Relaxed structures from a DFT study of one Pt atom on free-standing pristine monolayer h-BN, at 6% biaxial tension

They can include metastable forms and reference structures, such as a clean host or a free molecule. Learned potentials proposed many of the starting structures, and made any amorphous part.

A slab (B36N36Pt), relaxed in r2SCAN+rVV10:
73
Lattice="15.8962 0 0 -7.9481 13.7665 0 0 0 14" pbc="T T F"
N 7.946 12.258 6.01
N 1.333 0.807 6.087
N 3.978 0.789 6.086
N 6.624 0.786 6.083
N 9.27 0.786 6.084
N 11.915 0.789 6.086
N 14.56 0.807 6.087
B -0.001 1.562 6.085
B 2.654 1.562 6.085
B 5.299 1.552 6.084
B 7.947 1.551 6.083
B 10.594 1.552 6.084
B 13.239 1.562 6.085
N -0.001 3.087 6.081
N 2.651 3.088 6.082
N 5.299 3.082 6.083
N 7.947 3.08 6.084
N 10.595 3.082 6.083
N 13.242 3.088 6.082
B -1.328 3.85 6.081
B 1.325 3.85 6.081
B 3.975 3.848 6.082
B 6.622 3.845 6.083
B 9.271 3.845 6.083
B 11.919 3.848 6.082
N -1.326 5.377 6.082
N 1.323 5.377 6.081
N 3.972 5.375 6.082
N 6.622 5.373 6.083
N 9.272 5.373 6.083
N 11.921 5.375 6.082
B -2.65 6.14 6.081
B -0.001 6.141 6.081
B 2.648 6.14 6.081
B 5.296 6.136 6.082
B 7.947 6.137 6.084
B 10.598 6.136 6.082
N -2.649 7.668 6.081
N -0.001 7.669 6.081
N 2.646 7.668 6.081
N 5.293 7.663 6.082
N 7.947 7.663 6.086
N 10.601 7.663 6.082
B -3.972 8.43 6.081
B -1.325 8.433 6.081
B 1.322 8.433 6.081
B 3.969 8.43 6.081
B 6.616 8.423 6.085
B 9.278 8.424 6.084
N 6.609 9.944 6.087
N 9.285 9.944 6.087
N -3.969 9.96 6.081
N -1.324 9.962 6.081
N 1.321 9.962 6.081
N 3.967 9.96 6.081
B -5.29 10.723 6.085
B -2.646 10.728 6.081
B -0.001 10.728 6.081
B 2.643 10.728 6.081
B 5.287 10.723 6.085
N -5.277 12.256 6.087
N -2.643 12.257 6.082
N -0.001 12.257 6.082
N 2.64 12.257 6.082
N 5.274 12.256 6.087
B -3.963 13.023 6.085
B -1.323 13.023 6.082
B 1.32 13.023 6.082
B 3.96 13.023 6.085
B 7.947 10.68 6.153
B -6.583 13.047 6.153
B 6.58 13.047 6.152
Pt 7.951 12.255 7.99

A slab (B36N36Pt), relaxed in r2SCAN+rVV10:
73
Lattice="15.8962 0 0 -7.9481 13.7665 0 0 0 14" pbc="T T F"
N -0.001 3.04 6.01
N 1.337 0.725 6.086
N 3.979 0.741 6.077
N 6.624 0.743 6.078
N 9.269 0.743 6.078
N 11.915 0.741 6.078
N 14.556 0.725 6.086
B 2.658 1.503 6.082
B 5.302 1.508 6.077
B 7.947 1.508 6.078
B 10.591 1.508 6.077
B 13.236 1.503 6.082
N 2.671 3.037 6.084
N 5.305 3.038 6.078
N 7.947 3.038 6.078
N 10.588 3.038 6.078
N 13.222 3.037 6.083
B -1.368 3.828 6.149
B 1.365 3.828 6.149
B 3.985 3.803 6.081
B 6.626 3.804 6.079
B 9.268 3.804 6.078
B 11.909 3.803 6.081
N 3.978 5.336 6.083
N 6.624 5.333 6.08
N 9.27 5.333 6.079
N 11.915 5.336 6.082
N -1.336 5.354 6.085
N 1.333 5.354 6.086
B -2.657 6.109 6.082
B -0.002 6.109 6.083
B 2.654 6.109 6.083
B 5.3 6.099 6.081
B 7.947 6.098 6.08
B 10.594 6.099 6.08
N -2.654 7.635 6.079
N -0.001 7.634 6.079
N 2.651 7.635 6.08
N 5.299 7.629 6.081
N 7.947 7.627 6.081
N 10.595 7.629 6.08
B -3.977 8.395 6.079
B -1.328 8.397 6.078
B 1.325 8.397 6.079
B 3.975 8.395 6.08
B 6.623 8.392 6.081
B 9.271 8.392 6.08
N -3.975 9.922 6.079
N -1.326 9.924 6.079
N 1.323 9.924 6.079
N 3.972 9.922 6.08
N 6.622 9.92 6.081
N 9.272 9.92 6.081
B -5.299 10.683 6.079
B -2.65 10.687 6.078
B -0.001 10.688 6.078
B 2.648 10.687 6.079
B 5.296 10.684 6.08
B 7.947 10.684 6.082
N -5.295 12.21 6.079
N -2.649 12.215 6.078
N -0.001 12.216 6.078
N 2.646 12.215 6.079
N 5.293 12.21 6.08
N 7.947 12.21 6.085
B -6.618 12.97 6.082
B -3.972 12.977 6.078
B -1.325 12.98 6.078
B 1.322 12.98 6.078
B 3.97 12.977 6.078
B 6.616 12.971 6.083
B -0.001 1.462 6.155
Pt -0.004 3.026 7.99

A slab (B36N36Pt), relaxed in r2SCAN+rVV10:
73
Lattice="15.8962 0 0 -7.9481 13.7665 0 0 0 14" pbc="T T F"
N 1.315 0.77 6.01
N 3.987 0.768 6.088
N 6.621 0.769 6.082
N 9.262 0.769 6.082
N 11.904 0.769 6.081
N 14.538 0.768 6.086
B 5.301 1.535 6.085
B 7.941 1.535 6.082
B 10.584 1.535 6.082
B 13.224 1.535 6.084
N -0.02 3.086 6.086
N 2.649 3.086 6.086
N 5.294 3.068 6.086
N 7.94 3.065 6.083
N 10.585 3.065 6.083
N 13.231 3.068 6.085
B -1.341 3.84 6.084
B 1.314 3.841 6.084
B 3.97 3.84 6.084
B 6.615 3.831 6.084
B 9.263 3.83 6.083
B 11.91 3.831 6.083
N -1.338 5.367 6.081
N 1.314 5.366 6.08
N 3.967 5.366 6.082
N 6.615 5.36 6.083
N 9.263 5.359 6.083
N 11.911 5.36 6.083
B -2.662 6.127 6.082
B -0.012 6.129 6.08
B 2.641 6.129 6.081
B 5.29 6.127 6.082
B 7.938 6.124 6.083
B 10.587 6.123 6.083
N -2.659 7.654 6.082
N -0.01 7.656 6.081
N 2.639 7.656 6.081
N 5.288 7.654 6.082
N 7.937 7.652 6.083
N 10.588 7.652 6.083
B -3.983 8.415 6.082
B -1.335 8.418 6.081
B 1.314 8.419 6.081
B 3.963 8.418 6.081
B 6.612 8.415 6.082
B 9.263 8.416 6.084
N -3.98 9.941 6.082
N -1.333 9.947 6.081
N 1.314 9.948 6.081
N 3.962 9.947 6.081
N 6.608 9.941 6.081
N 9.263 9.941 6.086
B -5.303 10.702 6.085
B -2.656 10.709 6.081
B -0.009 10.712 6.081
B 2.638 10.712 6.081
B 5.285 10.709 6.08
B 7.932 10.702 6.084
N -5.296 12.223 6.088
N -2.654 12.239 6.081
N -0.008 12.241 6.081
N 2.637 12.241 6.081
N 5.282 12.239 6.08
N 7.925 12.223 6.086
B -3.974 13.001 6.085
B -1.33 13.006 6.081
B 1.314 13.007 6.081
B 3.959 13.006 6.08
B 6.603 13.001 6.084
B -0.052 1.559 6.154
B 2.681 1.559 6.151
B -6.634 12.959 6.152
Pt 1.305 0.773 7.99

A slab (B36N36Pt), relaxed in r2SCAN+rVV10:
73
Lattice="15.8962 0 0 -7.9481 13.7665 0 0 0 14" pbc="T T F"
N 0.784 3.152 6.12
B 0.908 1.797 6.354
N 1.672 0.718 6.856
B 1.652 3.884 6.989
B 2.925 1.541 7.233
B -6.563 12.995 7.223
N 2.896 3.062 7.339
N 1.397 5.361 7.313
N 4.121 0.738 7.414
B 4.12 3.845 7.446
N -1.421 5.295 7.412
N 4.032 5.38 7.442
B 0.006 6.045 7.363
B -2.733 6.104 7.438
B 2.686 6.134 7.413
N -2.694 7.623 7.431
N -0.024 7.579 7.409
N 2.649 7.648 7.438
N 7.924 7.692 7.447
N 10.552 7.674 7.44
B -4.011 8.405 7.434
B -1.353 8.356 7.425
B 1.305 8.367 7.426
B 3.962 8.421 7.449
B 9.237 8.452 7.435
N -3.989 9.927 7.429
N -1.347 9.889 7.432
N 1.285 9.894 7.44
N 6.598 9.992 7.45
N 9.25 9.985 7.419
B -5.304 10.704 7.413
B -2.658 10.664 7.429
B -0.03 10.654 7.44
B 7.923 10.777 7.426
N -5.267 12.226 7.363
N -2.636 12.195 7.428
N 7.933 12.327 7.402
B -3.918 12.971 7.393
B -1.324 12.964 7.449
N 6.648 0.736 7.466
N 9.186 0.734 7.467
N 11.706 0.723 7.52
B 5.395 1.525 7.465
B 7.92 1.518 7.468
B 10.449 1.512 7.485
N 5.393 3.062 7.476
N 7.921 3.062 7.469
N 10.451 3.06 7.488
B -1.69 3.82 7.475
B 6.652 3.845 7.471
B 9.192 3.841 7.471
B 11.716 3.843 7.509
N 6.629 5.385 7.463
N 9.219 5.382 7.461
N 11.818 5.37 7.465
B 10.527 6.147 7.454
B 5.318 6.153 7.455
B 7.923 6.156 7.457
N 5.296 7.683 7.452
B 6.607 8.459 7.45
N 3.933 9.936 7.452
B 2.597 10.668 7.454
B 5.245 10.717 7.459
N -0.035 12.188 7.451
N 2.564 12.191 7.47
N 5.194 12.221 7.497
B 1.261 12.961 7.463
B 3.851 12.963 7.502
N 12.95 3.059 7.573
B 6.474 13.048 7.595
B 12.955 1.466 7.66
Pt -0.426 2.224 7.672
N 14.169 0.7 7.88

A slab (B36N36Pt), relaxed in r2SCAN+rVV10:
73
Lattice="15.8962 0 0 -7.9481 13.7665 0 0 0 14" pbc="T T F"
N 0.859 3.082 6.288
B 0.863 1.739 6.678
Pt -0.983 2.25 6.677
B 1.666 3.89 7.128
N 1.661 0.738 7.253
B 2.915 1.534 7.489
N 2.893 3.075 7.53
B -1.707 3.937 7.495
N 1.391 5.364 7.459
B 0.014 6.079 7.515
N 7.928 12.297 7.515
B -6.562 13.007 7.456
N 4.13 0.743 7.629
B 4.12 3.848 7.625
B 9.201 3.844 7.649
N -1.414 5.365 7.58
N 4.032 5.382 7.61
N 6.633 5.383 7.638
N 9.226 5.383 7.637
N 11.826 5.384 7.635
B -2.736 6.146 7.622
B 2.687 6.133 7.574
B 5.319 6.151 7.624
B 7.925 6.155 7.63
B 10.528 6.156 7.631
N -2.696 7.649 7.613
N -0.019 7.599 7.576
N 2.647 7.644 7.606
N 5.296 7.675 7.619
N 7.927 7.687 7.616
N 10.554 7.679 7.618
B -4.015 8.422 7.614
B -1.351 8.377 7.602
B 1.308 8.374 7.596
B 3.96 8.409 7.618
B 6.608 8.45 7.613
B 9.238 8.452 7.607
N -3.99 9.937 7.61
N -1.345 9.9 7.614
N 1.285 9.895 7.616
N 3.927 9.918 7.625
N 6.595 9.973 7.603
N 9.252 9.979 7.587
B -5.306 10.71 7.595
B -2.659 10.675 7.616
B -0.029 10.66 7.621
B 2.596 10.659 7.629
B 5.238 10.686 7.626
B 7.923 10.763 7.569
N -5.267 12.228 7.571
N -2.634 12.201 7.623
N -0.033 12.191 7.635
N 2.561 12.18 7.646
N 5.185 12.18 7.643
B -3.918 12.979 7.604
B -1.324 12.969 7.638
B 1.261 12.959 7.646
B 6.474 12.991 7.588
N 14.159 0.643 7.65
N 6.652 0.739 7.654
N 9.186 0.734 7.654
N 11.689 0.706 7.688
B 12.958 1.399 7.706
B 5.396 1.526 7.657
B 7.922 1.519 7.653
B 10.447 1.507 7.667
N 5.396 3.066 7.662
N 7.93 3.064 7.652
N 10.468 3.063 7.658
N 12.989 3.085 7.712
B 6.655 3.845 7.652
B 11.727 3.856 7.655
B 3.848 12.938 7.66

A slab (B36N36Pt), relaxed in r2SCAN+rVV10:
73
Lattice="15.8962 0 0 -7.9481 13.7665 0 0 0 14" pbc="T T F"
N 7.946 11.737 6.365
B -6.566 12.417 6.612
B 6.563 12.418 6.611
B 7.947 10.328 6.71
N -5.227 12.022 6.663
N 5.224 12.023 6.663
B 6.603 8.249 6.839
B 9.291 8.249 6.839
N 6.59 9.727 6.783
N 9.303 9.727 6.783
N -3.946 9.863 6.833
N 3.943 9.863 6.833
B -5.248 10.518 6.751
B 5.245 10.518 6.751
B -2.647 10.706 6.849
B 2.644 10.706 6.849
N 6.602 0.756 6.908
N 9.291 0.756 6.908
B 5.247 1.522 6.936
B 7.947 1.514 6.907
B 10.646 1.522 6.936
N 7.947 3.023 6.907
N 5.279 3.052 6.923
N 10.615 3.052 6.923
B 6.611 3.78 6.905
B 9.282 3.78 6.905
B 3.973 3.885 6.914
B 11.921 3.885 6.914
B -1.349 4.056 6.942
B 1.346 4.056 6.942
N 6.616 5.294 6.884
N 9.277 5.294 6.885
N 3.976 5.389 6.875
N 11.917 5.39 6.875
N -1.343 5.524 6.863
N 1.34 5.524 6.863
B 7.947 6.022 6.876
B 5.294 6.074 6.873
B 10.599 6.074 6.873
B -2.664 6.193 6.863
B -0.001 6.25 6.859
B 2.662 6.193 6.863
N 7.947 7.522 6.854
N 5.281 7.57 6.857
N 10.613 7.57 6.857
N -2.648 7.685 6.858
N -0.001 7.742 6.854
N 2.645 7.685 6.858
B -3.963 8.364 6.853
B 3.96 8.364 6.853
B -1.329 8.467 6.856
B 1.326 8.467 6.856
N -1.327 9.979 6.858
N 1.324 9.979 6.858
B -0.001 10.743 6.867
N -2.663 12.237 6.867
N 2.661 12.237 6.867
N -0.001 12.253 6.885
B -3.981 12.998 6.859
B -1.333 13.013 6.892
B 1.33 13.013 6.893
B 3.978 12.998 6.859
N 3.902 0.768 6.98
N 11.992 0.768 6.981
N 2.656 3.234 6.97
N 13.237 3.234 6.971
N -0.001 3.46 7.019
B 2.563 1.737 7.186
B 13.33 1.737 7.187
Pt 7.947 13.576 7.232
B -0.002 2.116 7.473
N 1.255 1.371 7.635
N 14.638 1.371 7.635

A slab (B36N36Pt), relaxed in r2SCAN+rVV10:
73
Lattice="15.8962 0 0 -7.9481 13.7665 0 0 0 14" pbc="T T F"
N 14.632 1.254 6.424
B 0.011 1.998 6.405
N 13.22 3.216 6.437
N 0.002 3.418 6.416
B -1.347 4.027 6.433
N 6.598 0.77 6.511
N 9.251 0.776 6.498
N 11.914 0.786 6.518
N 1.238 1.212 6.487
B 5.256 1.535 6.525
B 7.923 1.537 6.5
B 10.59 1.55 6.496
B 2.589 1.678 6.518
B 13.281 1.71 6.469
N 5.281 3.07 6.5
N 7.932 3.051 6.492
N 10.588 3.072 6.475
N 2.662 3.209 6.471
B 6.606 3.809 6.493
B 9.263 3.809 6.479
B 3.976 3.888 6.484
B 11.907 3.886 6.454
B 1.354 4.027 6.451
N 6.616 5.328 6.489
N 9.271 5.321 6.473
N 3.982 5.403 6.483
N 11.92 5.386 6.456
N -1.335 5.499 6.452
N 1.348 5.505 6.465
B 5.302 6.108 6.49
B 7.944 6.064 6.486
B 10.605 6.083 6.461
B -2.654 6.178 6.455
B 0.008 6.228 6.462
B 2.667 6.19 6.479
N 5.294 7.618 6.505
N 7.954 7.566 6.505
N 10.635 7.571 6.457
N -2.628 7.668 6.459
N 0.009 7.724 6.473
N 2.65 7.687 6.488
B 6.623 8.326 6.544
B 9.319 8.269 6.491
B -3.938 8.356 6.46
B 3.964 8.381 6.508
B -1.314 8.451 6.471
B 1.329 8.457 6.486
N -3.902 9.852 6.484
N 3.936 9.883 6.534
N -1.31 9.965 6.483
N 1.317 9.973 6.494
B -2.621 10.698 6.497
B -0.006 10.738 6.49
B 2.615 10.711 6.514
N -2.633 12.234 6.518
N 2.573 12.25 6.509
N -0.024 12.256 6.494
B -1.337 13.018 6.504
B 1.271 13.027 6.497
N 3.931 0.772 6.565
N 9.362 9.726 6.573
B -5.191 10.516 6.601
B 5.235 10.55 6.627
B -3.942 12.987 6.602
B 3.833 13.028 6.552
N 6.617 9.831 6.664
N 5.044 12.074 6.675
N -5.124 12.024 6.768
B 8.043 10.38 6.898
B 6.186 12.672 6.995
Pt 7.853 13.481 7.043
B -6.419 12.298 7.214
N 8.381 11.579 7.595
